Relaxed crystal structures

Pt2In3 (P-3m1), relaxed in PBE:
{"group": "P-3m1", "cell": {"a": 4.617, "c": 5.624}, "sites": [["Pt", "2d", "1/3", "2/3", 0.1621], ["In", "1a", 0, 0, 0], ["In", "2d", "1/3", "2/3", 0.6502]]}

Pt3In2 (P63/mmc), relaxed in PBE:
{"group": "P6_3/mmc", "cell": {"a": 5.662, "c": 13.957}, "sites": [["Pt", "12k", 0.8342, 0.6684, 0.0899], ["In", "4f", "1/3", "2/3", 0.0832], ["In", "2b", 0, 0, 0.25], ["In", "2d", "1/3", "2/3", 0.75]]}

PtIn (P6/mmm), relaxed in PBE:
{"group": "P6/mmm", "cell": {"a": 5.637, "c": 4.611}, "sites": [["Pt", "3f", 0.5, 0, 0], ["In", "1a", 0, 0, 0], ["In", "2d", "1/3", "2/3", 0.5]]}

PtIn3 (P42/mnm), relaxed in PBE:
{"group": "P4_2/mnm", "cell": {"a": 7.35, "c": 7.388}, "sites": [["Pt", "4f", 0.3174, 0.3174, 0], ["In", "4c", 0, 0.5, 0], ["In", "8j", 0.1438, 0.1438, 0.2755]]}

Pt3In8 (Cmmm), relaxed in PBE:
{"group": "Cmmm", "cell": {"a": 4.634, "b": 24.201, "c": 4.612}, "sites": [["Pt", "2a", 0, 0, 0], ["Pt", "4j", 0, 0.3668, 0.5], ["In", "4j", 0, 0.0654, 0.5], ["In", "4i", 0, 0.4329, 0], ["In", "4j", 0, 0.1969, 0.5], ["In", "4i", 0, 0.2973, 0]]}

In (I4/mmm), relaxed in PBE:
{"group": "I4/mmm", "cell": {"a": 3.334, "c": 4.95}, "sites": [["In", "2a", 0, 0, 0]]}

Pt2In5 (Cmcm), relaxed in PBE:
{"group": "Cmcm", "cell": {"a": 4.592, "b": 30.696, "c": 4.635}, "sites": [["Pt", "4c", 0, 0.3026, 0.25], ["Pt", "4c", 0, 0.0922, 0.25], ["In", "4c", 0, 0.7493, 0.25], ["In", "4c", 0, 0.854, 0.25], ["In", "4c", 0, 0.6445, 0.25], ["In", "4c", 0, 0.5373, 0.25], ["In", "4c", 0, 0.9577, 0.25]]}

PtIn3 (Cmce), relaxed in PBE:
{"group": "Cmce", "cell": {"a": 18.368, "b": 6.386, "c": 6.416}, "sites": [["Pt", "8d", 0.0831, 0, 0], ["In", "8f", 0, 0.1683, 0.3306], ["In", "16g", 0.171, 0.3064, 0.1935]]}

PtIn2 (I4/mcm), relaxed in PBE:
{"group": "I4/mcm", "cell": {"a": 6.724, "c": 5.603}, "sites": [["Pt", "4a", 0, 0, 0.25], ["In", "8h", 0.1606, 0.6606, 0]]}

Pt5In12 (Cmmm), relaxed in PBE:
{"group": "Cmmm", "cell": {"a": 4.63, "b": 37.083, "c": 4.594}, "sites": [["Pt", "2a", 0, 0, 0], ["Pt", "4j", 0, 0.4135, 0.5], ["Pt", "4i", 0, 0.1736, 0], ["In", "4j", 0, 0.0436, 0.5], ["In", "4i", 0, 0.4571, 0], ["In", "4j", 0, 0.1304, 0.5], ["In", "4i", 0, 0.3708, 0], ["In", "4j", 0, 0.2193, 0.5], ["In", "4i", 0, 0.2849, 0]]}
